Relaxed structures: P63/mmc AuSn(10-10) on P-3m1 La2O2S(0001)

4 cells of AuSn(10-10) on 7 of La2O2S(0001), with [1-213] along [1-100]; the film is strained by +3.3% and −1.0% in the plane and −1.5% along its normal. The learned potential PET-MAD placed the film on the substrate, for up to three pairs of terminations. DFT then relaxed up to 6 Å on each side of the interface, with the rest of the substrate held and the rest of the film rigid, and the same atoms of each slab alone.

The interface (32 Au, 42 La, 42 O, 21 S and 32 Sn atoms), relaxed in r2SCAN+rVV10:
169
Lattice="0 7.0017 0 -14.1485 -3.5008 0 0 0 48" pbc="T T F"
O -10.111 -1.17 6.889
O -6.069 -1.17 6.889
O -12.133 2.33 6.889
O -8.09 2.33 6.889
O -4.048 2.33 6.889
O -0.005 2.33 6.889
O -2.026 5.831 6.889
La -12.133 -2.337 7.457
La -10.112 1.164 7.457
La -6.07 1.164 7.457
La -2.027 1.164 7.457
La -8.091 4.665 7.457
La -4.049 4.665 7.457
La -0.006 4.665 7.457
S -12.132 0.001 9.424
S -8.09 0.001 9.424
S -4.047 0.001 9.424
S -0.005 0.001 9.424
S -10.111 3.501 9.424
S -6.069 3.501 9.424
S -2.026 3.501 9.424
La -10.113 -1.17 11.382
La -6.071 -1.17 11.382
La -12.134 2.331 11.382
La -8.092 2.331 11.382
La -4.049 2.331 11.382
La -0.007 2.331 11.382
La -2.028 5.832 11.382
O -12.127 -2.334 12.014
O -10.106 1.167 12.014
O -6.064 1.167 12.014
O -2.021 1.167 12.014
O -8.085 4.668 12.014
O -4.042 4.668 12.014
O 0 4.668 12.014
O -10.106 -1.167 13.794
O -6.064 -1.167 13.794
O -12.127 2.334 13.794
O -8.085 2.334 13.794
O -4.042 2.334 13.794
O 0 2.334 13.794
O -2.021 5.835 13.794
La -12.127 -2.334 14.428
La -10.106 1.167 14.428
La -6.064 1.167 14.428
La -2.021 1.167 14.428
La -8.085 4.668 14.428
La -4.042 4.668 14.428
La 0 4.668 14.428
S -12.127 0 16.37
S -8.085 0 16.37
S -4.042 0 16.37
S 0 0 16.37
S -10.106 3.501 16.37
S -6.064 3.501 16.37
S -2.021 3.501 16.37
La -10.106 -1.167 18.311
La -6.064 -1.167 18.311
La -12.127 2.334 18.311
La -8.085 2.334 18.311
La -4.042 2.334 18.311
La 0 2.334 18.311
La -2.021 5.835 18.311
O -12.127 -2.334 18.945
O -10.106 1.167 18.945
O -6.064 1.167 18.945
O -2.021 1.167 18.945
O -8.085 4.668 18.945
O -4.042 4.668 18.945
O 0 4.668 18.945
O -10.106 -1.167 20.726
O -6.064 -1.167 20.726
O -12.127 2.334 20.726
O -8.085 2.334 20.726
O -4.042 2.334 20.726
O 0 2.334 20.726
O -2.021 5.835 20.726
La -6.072 1.167 21.348
La -12.126 -2.333 21.368
La -14.145 1.164 21.372
La -10.108 1.169 21.364
La -2.016 1.165 21.362
La -8.094 4.671 21.354
La -4.038 4.668 21.351
S -8.11 0.03 23.247
S -6.077 3.503 23.223
S -12.158 0.001 23.327
S -3.982 0.013 23.289
S -10.116 3.508 23.285
S -1.982 3.485 23.355
S -0.044 6.951 23.374
La -6.088 -1.127 25.09
La -4.171 2.383 25.15
La -14.084 -1.29 25.279
La -10.065 -1.153 25.291
La -12.011 2.358 25.261
La -8.085 2.37 25.257
La -2.129 5.744 25.358
O -8.032 4.704 25.63
O -12.14 -2.332 25.718
O -10.084 1.141 25.716
O -6.083 1.23 25.668
O -4.091 4.676 25.665
O -14.094 1.107 25.996
O -2.097 1.111 26
Sn -2.671 1.605 28.038
Sn -13.764 0.894 28.087
Sn -9.993 3.476 28.132
Sn -6.596 -0.871 28.329
Au -2.209 4.175 29.008
Au -3.857 -0.595 29.117
Au -10.995 1.003 29.142
Au -0.166 1.919 29.074
Au -12.667 3.194 29.059
Au -9.227 -1.12 29.224
Au -5.637 1.546 29.313
Au -7.411 3.652 29.28
Sn -4.76 4.009 30.249
Sn -1.187 6.544 30.209
Sn -11.791 -1.451 30.263
Sn -8.364 1.281 30.263
Sn -11.817 2.158 31.643
Sn -1.233 3.033 31.555
Sn -4.739 0.382 31.689
Sn -8.298 4.794 31.729
Au -10.966 -2.429 32.802
Au -12.729 -0.257 32.778
Au -7.392 0.213 32.81
Au -2.073 0.625 32.779
Au -9.191 2.353 32.802
Au -3.846 2.824 32.774
Au -5.629 4.973 32.791
Au -0.346 5.429 32.759
Sn -13.596 -2.66 33.968
Sn -10.059 -0.034 33.968
Sn -6.522 2.591 33.968
Sn -2.985 5.217 33.968
Sn -6.523 -0.911 35.258
Sn -13.598 0.839 35.258
Sn -2.986 1.715 35.258
Sn -10.06 3.465 35.258
Au -9.174 -1.13 36.461
Au -3.867 -0.693 36.461
Au -10.941 1.057 36.461
Au -5.637 1.496 36.461
Au -0.33 1.933 36.461
Au -12.711 3.246 36.461
Au -7.404 3.683 36.461
Au -2.1 4.121 36.461
Sn -11.827 -1.347 37.565
Sn -8.29 1.278 37.565
Sn -4.753 3.904 37.565
Sn -1.216 6.53 37.565
Sn -4.745 0.409 39.003
Sn -11.819 2.159 39.003
Sn -1.208 3.034 39.003
Sn -8.282 4.785 39.003
Au -10.91 -2.43 40.048
Au -7.373 0.196 40.048
Au -3.836 2.821 40.048
Au -0.299 5.447 40.048
Au -12.722 -0.256 40.054
Au -2.111 0.619 40.054
Au -9.185 2.37 40.054
Au -5.648 4.995 40.054
Sn -13.587 -2.655 41.159
Sn -10.05 -0.029 41.159
Sn -6.513 2.597 41.159
Sn -2.975 5.222 41.159

The strained slab of P63/mmc AuSn(10-10) alone (32 Au and 32 Sn atoms), relaxed in r2SCAN+rVV10:
64
Lattice="0 7.0017 0 -14.1485 -3.5008 0 0 0 26.88" pbc="T T F"
Sn -6.523 -0.904 6.888
Sn -13.598 0.846 6.888
Sn -2.986 1.722 6.888
Sn -10.06 3.472 6.888
Au -9.191 -1.135 8.039
Au -3.856 -0.672 8.04
Au -10.93 1.078 8.04
Au -5.653 1.49 8.039
Au -0.319 1.953 8.04
Au -12.728 3.241 8.039
Au -7.393 3.704 8.04
Au -2.116 4.116 8.039
Sn -11.829 -1.342 9.029
Sn -8.292 1.284 9.029
Sn -4.755 3.91 9.029
Sn -1.218 6.535 9.029
Sn -4.761 0.406 10.508
Sn -11.835 2.156 10.508
Sn -1.224 3.031 10.508
Sn -8.298 4.782 10.508
Au -10.955 -2.422 11.608
Au -12.715 -0.268 11.608
Au -7.418 0.203 11.608
Au -2.104 0.607 11.608
Au -9.178 2.358 11.608
Au -3.881 2.829 11.608
Au -5.641 4.983 11.608
Au -0.344 5.455 11.608
Sn -13.605 -2.658 12.784
Sn -10.068 -0.032 12.784
Sn -6.531 2.593 12.784
Sn -2.993 5.219 12.784
Sn -6.532 -0.909 14.075
Sn -13.606 0.842 14.075
Sn -2.995 1.717 14.075
Sn -10.069 3.467 14.075
Au -9.182 -1.128 15.278
Au -3.876 -0.691 15.278
Au -10.95 1.06 15.278
Au -5.645 1.498 15.278
Au -0.339 1.935 15.278
Au -12.719 3.248 15.278
Au -7.413 3.685 15.278
Au -2.108 4.123 15.278
Sn -11.835 -1.345 16.381
Sn -8.298 1.281 16.381
Sn -4.761 3.906 16.381
Sn -1.224 6.532 16.381
Sn -4.753 0.411 17.819
Sn -11.827 2.161 17.819
Sn -1.216 3.037 17.819
Sn -8.29 4.787 17.819
Au -10.918 -2.428 18.864
Au -12.731 -0.254 18.871
Au -7.381 0.198 18.864
Au -2.119 0.622 18.871
Au -9.193 2.372 18.871
Au -3.844 2.824 18.864
Au -5.656 4.998 18.871
Au -0.307 5.449 18.864
Sn -13.595 -2.652 19.976
Sn -10.058 -0.027 19.976
Sn -6.521 2.599 19.976
Sn -2.984 5.224 19.976
